Relaxed crystal structures

GdPd2Au2 (C2/m), relaxed in r2SCAN:
{"group": "I2/m", "cell": {"a": 6.371, "b": 4.273, "c": 6.756, "beta": 93.45}, "sites": [["Gd", "2a", 0, 0, 0], ["Pd", "4i", 0.1953, 0, 0.4093], ["Au", "4i", 0.414, 0, 0.8018]]}

GdPt2Au2 (Cmmm), relaxed in r2SCAN:
{"group": "Cmmm", "cell": {"a": 4.119, "b": 21.101, "c": 4.163}, "sites": [["Gd", "4i", 0, 0.0959, 0], ["Pt", "4j", 0, 0.4027, 0.5], ["Pt", "2b", 0.5, 0, 0], ["Pt", "2d", 0, 0, 0.5], ["Au", "4i", 0, 0.3015, 0], ["Au", "4j", 0, 0.2008, 0.5]]}

GdPd2Pt2 (Cmmm), relaxed in r2SCAN:
{"group": "Cmmm", "cell": {"a": 4.117, "b": 20.075, "c": 4.113}, "sites": [["Gd", "4i", 0, 0.103, 0], ["Pt", "4j", 0, 0.3973, 0.5], ["Pt", "2b", 0.5, 0, 0], ["Pt", "2d", 0, 0, 0.5], ["Pd", "4i", 0, 0.297, 0], ["Pd", "4j", 0, 0.2042, 0.5]]}

GdPd2Au2 (Cmmm), relaxed in r2SCAN:
{"group": "Cmmm", "cell": {"a": 4.096, "b": 21.237, "c": 4.145}, "sites": [["Gd", "4i", 0, 0.095, 0], ["Pd", "4j", 0, 0.4023, 0.5], ["Pd", "2b", 0.5, 0, 0], ["Pd", "2d", 0, 0, 0.5], ["Au", "4i", 0, 0.302, 0], ["Au", "4j", 0, 0.1998, 0.5]]}

GdPt2Ge2 (P21/c), relaxed in r2SCAN:
{"group": "P2_1/c", "cell": {"a": 9.683, "b": 4.402, "c": 8.749, "beta": 91.26}, "sites": [["Gd", "4e", 0.7436, 0.2571, 0.1298], ["Pt", "4e", 0.3753, 0.2593, 0.1224], ["Pt", "4e", 0, 0.3287, 0.358], ["Ge", "4e", 0.5001, 0.2607, 0.3751], ["Ge", "4e", 0.1211, 0.3173, 0.1069]]}
